Relaxed structures from a DFT study of the reaction B2H6(g) → BH3* + BH3(g) (dissociative adsorption) at the two atoms of one dimer (bare Ge and bare Ge) on otherwise Cl-covered Ge(001)-2×1

They can include metastable forms and reference structures, such as a clean host or a free molecule. Learned potentials proposed many of the starting structures, and made any amorphous part.

A slab (BCl14Ge112H35), relaxed in r2SCAN+rVV10 with the first 64 atoms held:
162
Lattice="16.001 0 0 0 16.001 0 0 0 27.5" pbc="T T F"
H 2 0.829 6
H 6 0.829 6
H 10.001 0.829 6
H 14.001 0.829 6
H 2 3.171 6
H 6 3.171 6
H 10.001 3.171 6
H 14.001 3.171 6
H 2 4.829 6
H 6 4.829 6
H 10.001 4.829 6
H 14.001 4.829 6
H 2 7.171 6
H 6 7.171 6
H 10.001 7.171 6
H 14.001 7.171 6
H 2 8.83 6
H 6 8.83 6
H 10.001 8.83 6
H 14.001 8.83 6
H 2 11.172 6
H 6 11.172 6
H 10.001 11.172 6
H 14.001 11.172 6
H 2 12.83 6
H 6 12.83 6
H 10.001 12.83 6
H 14.001 12.83 6
H 2 15.172 6
H 6 15.172 6
H 10.001 15.172 6
H 14.001 15.172 6
Ge 2 2 7
Ge 6 2 7
Ge 10.001 2 7
Ge 14.001 2 7
Ge 2 6 7
Ge 6 6 7
Ge 10.001 6 7
Ge 14.001 6 7
Ge 2 10.001 7
Ge 6 10.001 7
Ge 10.001 10.001 7
Ge 14.001 10.001 7
Ge 2 14.001 7
Ge 6 14.001 7
Ge 10.001 14.001 7
Ge 14.001 14.001 7
Ge 0 2 8.414
Ge 4 2 8.414
Ge 8.001 2 8.414
Ge 12.001 2 8.414
Ge 0 6 8.414
Ge 4 6 8.414
Ge 8.001 6 8.414
Ge 12.001 6 8.414
Ge 0 10.001 8.414
Ge 4 10.001 8.414
Ge 8.001 10.001 8.414
Ge 12.001 10.001 8.414
Ge 0 14.001 8.414
Ge 4 14.001 8.414
Ge 8.001 14.001 8.414
Ge 12.001 14.001 8.414
Ge 4.027 0 9.822
Ge 7.974 0 9.824
Ge 12.024 0 9.825
Ge 15.971 0 9.824
Ge 4.032 4.001 9.825
Ge 7.968 3.997 9.817
Ge 12.03 3.997 9.817
Ge 15.973 4.001 9.824
Ge 4.033 8 9.824
Ge 7.977 8.001 9.828
Ge 12.02 8 9.824
Ge 15.973 8.001 9.825
Ge 4.032 11.999 9.825
Ge 7.968 12.004 9.817
Ge 12.03 12.004 9.817
Ge 15.973 12 9.824
Ge 9.998 3.987 11.138
Ge 9.998 12.014 11.138
Ge 1.999 0 11.159
Ge 9.999 0 11.168
Ge 2.003 3.999 11.158
Ge 2.003 8 11.157
Ge 10.001 8 11.176
Ge 2.002 12.001 11.158
Ge 6 0 11.308
Ge 13.997 0 11.312
Ge 6.005 4.009 11.317
Ge 13.997 4.001 11.311
Ge 6.003 8.001 11.316
Ge 13.993 8 11.309
Ge 6.005 11.993 11.317
Ge 13.997 11.999 11.311
Ge 1.999 2 12.535
Ge 9.997 2.004 12.536
Ge 2.005 6 12.532
Ge 9.992 5.971 12.519
Ge 2.005 10.001 12.532
Ge 9.991 10.03 12.519
Ge 1.999 14.001 12.535
Ge 9.997 13.997 12.536
Ge 5.999 2.001 12.764
Ge 13.998 2.002 12.768
Ge 6.023 6.007 12.784
Ge 13.996 6.004 12.77
Ge 6.023 9.994 12.784
Ge 13.995 9.997 12.77
Ge 5.999 14 12.764
Ge 13.998 13.999 12.769
Ge 0.088 2 14.078
Ge 3.91 2 14.078
Ge 8.086 2.004 14.081
Ge 11.907 2.001 14.083
Ge 0.091 5.999 14.071
Ge 3.916 6.002 14.077
Ge 8.121 6.046 14.098
Ge 11.893 5.958 14.074
Ge 0.091 10.002 14.071
Ge 3.916 9.999 14.077
Ge 8.121 9.954 14.099
Ge 11.893 10.043 14.075
Ge 0.088 14.001 14.078
Ge 3.91 14.001 14.078
Ge 8.085 13.997 14.081
Ge 11.907 14 14.083
Ge 11.046 8 15.088
Ge 0.738 -0.001 15.334
Ge 3.26 0 15.334
Ge 8.733 -0.001 15.332
Ge 11.254 0 15.332
Ge 0.74 4 15.331
Ge 3.26 4.002 15.332
Ge 8.713 4.014 15.332
Ge 0.732 8 15.324
Ge 3.258 8.001 15.334
Ge 0.74 12 15.331
Ge 3.261 11.999 15.331
Ge 8.712 11.986 15.332
Ge 11.231 3.984 15.353
Ge 11.23 12.017 15.353
Ge 8.568 8 15.514
H 11.292 8.001 16.754
B 9.941 8 17.144
Cl 15.996 4.004 17.35
Cl 15.94 8 17.327
Cl 15.997 11.996 17.35
Cl 3.996 0 17.355
Cl 7.999 -0.001 17.354
Cl 11.992 0.001 17.354
Cl 15.999 -0.001 17.354
Cl 3.992 4 17.355
Cl 7.976 4.033 17.357
Cl 11.985 4.044 17.37
Cl 4.015 8.001 17.352
Cl 3.994 12.001 17.354
Cl 7.977 11.966 17.357
Cl 11.984 11.958 17.37
H 9.914 6.942 17.696
H 9.911 9.058 17.696

A slab (BCl14Ge112H35), relaxed in r2SCAN+rVV10 with the first 64 atoms held:
162
Lattice="16.001 0 0 0 16.001 0 0 0 27.5" pbc="T T F"
H 2 0.829 6
H 6 0.829 6
H 10.001 0.829 6
H 14.001 0.829 6
H 2 3.171 6
H 6 3.171 6
H 10.001 3.171 6
H 14.001 3.171 6
H 2 4.829 6
H 6 4.829 6
H 10.001 4.829 6
H 14.001 4.829 6
H 2 7.171 6
H 6 7.171 6
H 10.001 7.171 6
H 14.001 7.171 6
H 2 8.83 6
H 6 8.83 6
H 10.001 8.83 6
H 14.001 8.83 6
H 2 11.172 6
H 6 11.172 6
H 10.001 11.172 6
H 14.001 11.172 6
H 2 12.83 6
H 6 12.83 6
H 10.001 12.83 6
H 14.001 12.83 6
H 2 15.172 6
H 6 15.172 6
H 10.001 15.172 6
H 14.001 15.172 6
Ge 2 2 7
Ge 6 2 7
Ge 10.001 2 7
Ge 14.001 2 7
Ge 2 6 7
Ge 6 6 7
Ge 10.001 6 7
Ge 14.001 6 7
Ge 2 10.001 7
Ge 6 10.001 7
Ge 10.001 10.001 7
Ge 14.001 10.001 7
Ge 2 14.001 7
Ge 6 14.001 7
Ge 10.001 14.001 7
Ge 14.001 14.001 7
Ge 0 2 8.414
Ge 4 2 8.414
Ge 8.001 2 8.414
Ge 12.001 2 8.414
Ge 0 6 8.414
Ge 4 6 8.414
Ge 8.001 6 8.414
Ge 12.001 6 8.414
Ge 0 10.001 8.414
Ge 4 10.001 8.414
Ge 8.001 10.001 8.414
Ge 12.001 10.001 8.414
Ge 0 14.001 8.414
Ge 4 14.001 8.414
Ge 8.001 14.001 8.414
Ge 12.001 14.001 8.414
Ge 4.03 0 9.824
Ge 7.977 0 9.825
Ge 12.027 0 9.824
Ge 15.974 0 9.822
Ge 4.028 4.001 9.824
Ge 7.97 3.997 9.817
Ge 12.033 3.996 9.816
Ge 15.97 4.002 9.826
Ge 4.029 8 9.825
Ge 7.982 8.001 9.824
Ge 12.024 8 9.827
Ge 15.969 8.001 9.824
Ge 4.028 12 9.824
Ge 7.97 12.004 9.817
Ge 12.033 12.004 9.816
Ge 15.97 11.999 9.826
Ge 10.003 3.986 11.137
Ge 10.003 12.014 11.138
Ge 2.001 0 11.159
Ge 10.002 0 11.168
Ge 1.999 4.001 11.159
Ge 1.998 8.001 11.158
Ge 10.001 8.001 11.176
Ge 1.999 12 11.159
Ge 6.005 0 11.312
Ge 14.001 0 11.309
Ge 6.003 4.002 11.312
Ge 13.995 4.007 11.316
Ge 6.008 8.001 11.309
Ge 13.998 8 11.315
Ge 6.003 12 11.311
Ge 13.995 11.993 11.316
Ge 2.001 2 12.535
Ge 10.004 2.004 12.536
Ge 1.997 6.001 12.535
Ge 10.009 5.971 12.517
Ge 1.998 10 12.534
Ge 10.009 10.03 12.518
Ge 2 14.001 12.535
Ge 10.004 13.997 12.536
Ge 6.003 2.002 12.769
Ge 14.001 2.001 12.764
Ge 6.005 6.005 12.771
Ge 13.977 6.006 12.781
Ge 6.005 9.997 12.771
Ge 13.977 9.995 12.781
Ge 6.003 13.999 12.769
Ge 14.001 14 12.764
Ge 0.089 2 14.078
Ge 3.911 2 14.078
Ge 8.094 2.001 14.083
Ge 11.915 2.004 14.081
Ge 0.082 6 14.074
Ge 3.909 6.002 14.08
Ge 8.109 5.958 14.074
Ge 11.88 6.047 14.096
Ge 0.082 10.001 14.074
Ge 3.909 9.999 14.079
Ge 8.108 10.042 14.075
Ge 11.881 9.954 14.096
Ge 0.089 14.001 14.078
Ge 3.911 14.002 14.078
Ge 8.094 14 14.083
Ge 11.915 13.997 14.081
Ge 8.959 8 15.087
Ge 0.74 0 15.334
Ge 3.261 0 15.334
Ge 8.747 0 15.332
Ge 11.267 0 15.332
Ge 0.738 4.002 15.331
Ge 3.259 4 15.332
Ge 11.289 4.016 15.331
Ge 0.732 8 15.329
Ge 3.254 8.001 15.335
Ge 0.739 11.998 15.331
Ge 3.26 12.001 15.331
Ge 11.289 11.986 15.331
Ge 8.771 3.984 15.352
Ge 8.771 12.016 15.353
Ge 11.437 8.001 15.511
H 8.718 7.999 16.754
B 10.066 8.001 17.141
Cl 15.968 8 17.344
Cl 0.002 0 17.354
Cl 4.001 0 17.354
Cl 8.009 0 17.354
Cl 12.001 0.001 17.354
Cl 0.005 4 17.353
Cl 4 4.001 17.352
Cl 8.015 4.045 17.369
Cl 12.025 4.037 17.356
Cl 4.004 8.001 17.356
Cl 0.006 12 17.354
Cl 4.003 12 17.35
Cl 8.015 11.955 17.369
Cl 12.025 11.966 17.356
H 10.099 6.944 17.695
H 10.097 9.058 17.694

A slab (BCl14Ge112H35), relaxed in r2SCAN+rVV10 with the first 64 atoms held:
162
Lattice="16.001 0 0 0 16.001 0 0 0 27.5" pbc="T T F"
H 2 0.829 6
H 6 0.829 6
H 10.001 0.829 6
H 14.001 0.829 6
H 2 3.171 6
H 6 3.171 6
H 10.001 3.171 6
H 14.001 3.171 6
H 2 4.829 6
H 6 4.829 6
H 10.001 4.829 6
H 14.001 4.829 6
H 2 7.171 6
H 6 7.171 6
H 10.001 7.171 6
H 14.001 7.171 6
H 2 8.83 6
H 6 8.83 6
H 10.001 8.83 6
H 14.001 8.83 6
H 2 11.172 6
H 6 11.172 6
H 10.001 11.172 6
H 14.001 11.172 6
H 2 12.83 6
H 6 12.83 6
H 10.001 12.83 6
H 14.001 12.83 6
H 2 15.172 6
H 6 15.172 6
H 10.001 15.172 6
H 14.001 15.172 6
Ge 2 2 7
Ge 6 2 7
Ge 10.001 2 7
Ge 14.001 2 7
Ge 2 6 7
Ge 6 6 7
Ge 10.001 6 7
Ge 14.001 6 7
Ge 2 10.001 7
Ge 6 10.001 7
Ge 10.001 10.001 7
Ge 14.001 10.001 7
Ge 2 14.001 7
Ge 6 14.001 7
Ge 10.001 14.001 7
Ge 14.001 14.001 7
Ge 0 2 8.414
Ge 4 2 8.414
Ge 8.001 2 8.414
Ge 12.001 2 8.414
Ge 0 6 8.414
Ge 4 6 8.414
Ge 8.001 6 8.414
Ge 12.001 6 8.414
Ge 0 10.001 8.414
Ge 4 10.001 8.414
Ge 8.001 10.001 8.414
Ge 12.001 10.001 8.414
Ge 0 14.001 8.414
Ge 4 14.001 8.414
Ge 8.001 14.001 8.414
Ge 12.001 14.001 8.414
Ge 4.03 0 9.824
Ge 7.977 0 9.825
Ge 12.027 0 9.824
Ge 15.974 0 9.822
Ge 4.028 4.001 9.824
Ge 7.971 3.997 9.817
Ge 12.033 3.996 9.817
Ge 15.968 4.002 9.826
Ge 4.029 8 9.825
Ge 7.982 8.001 9.824
Ge 12.024 8 9.828
Ge 15.969 8.001 9.824
Ge 4.028 12 9.824
Ge 7.97 12.004 9.817
Ge 12.033 12.004 9.817
Ge 15.969 11.999 9.825
Ge 10.003 3.987 11.138
Ge 10.003 12.015 11.138
Ge 2.001 0 11.16
Ge 10.002 0 11.168
Ge 1.998 4 11.158
Ge 1.998 8 11.158
Ge 10 8.001 11.176
Ge 1.998 12.001 11.158
Ge 6.004 0 11.311
Ge 14.001 0 11.309
Ge 6.004 4.001 11.311
Ge 13.995 4.009 11.318
Ge 6.008 8.001 11.308
Ge 13.998 8 11.316
Ge 6.003 12 11.311
Ge 13.995 11.992 11.317
Ge 2 2 12.535
Ge 10.004 2.004 12.536
Ge 1.996 6 12.533
Ge 10.01 5.971 12.518
Ge 1.996 10.001 12.533
Ge 10.009 10.03 12.519
Ge 2.001 14.001 12.535
Ge 10.003 13.997 12.536
Ge 6.003 2.002 12.769
Ge 14.001 2.001 12.764
Ge 6.005 6.004 12.77
Ge 13.977 6.007 12.785
Ge 6.005 9.997 12.769
Ge 13.977 9.994 12.783
Ge 6.002 13.999 12.769
Ge 14.001 14 12.764
Ge 0.089 2.001 14.078
Ge 3.912 2 14.078
Ge 8.094 2.001 14.083
Ge 11.915 2.003 14.082
Ge 0.083 6.001 14.077
Ge 3.909 5.999 14.074
Ge 8.108 5.958 14.075
Ge 11.878 6.047 14.099
Ge 0.083 10 14.076
Ge 3.909 10.003 14.075
Ge 8.107 10.042 14.076
Ge 11.879 9.954 14.098
Ge 0.089 14 14.077
Ge 3.911 14.001 14.079
Ge 8.093 13.999 14.083
Ge 11.915 13.997 14.082
Ge 8.954 8.001 15.09
Ge 0.739 -0.001 15.332
Ge 3.26 0 15.334
Ge 8.746 0 15.332
Ge 11.266 0 15.333
Ge 0.739 4.002 15.334
Ge 3.26 4 15.332
Ge 11.288 4.014 15.332
Ge 0.739 8 15.332
Ge 3.264 8.001 15.328
Ge 0.738 11.999 15.332
Ge 3.259 12.002 15.333
Ge 11.288 11.986 15.332
Ge 8.77 3.983 15.353
Ge 8.769 12.016 15.353
Ge 11.438 8.001 15.514
H 8.715 7.997 16.757
B 10.062 8.016 17.141
Cl 4.061 8 17.331
Cl 15.969 8 17.345
Cl -0.001 -0.001 17.352
Cl 3.999 0 17.354
Cl 8.007 0.001 17.353
Cl 11.999 0.001 17.356
Cl 0.011 3.998 17.358
Cl 4 4.003 17.353
Cl 8.015 4.043 17.37
Cl 12.024 4.037 17.358
Cl 0.008 12.001 17.356
Cl 3.995 12 17.355
Cl 8.012 11.961 17.369
Cl 12.024 11.967 17.357
H 10.101 6.97 17.713
H 10.092 9.083 17.675
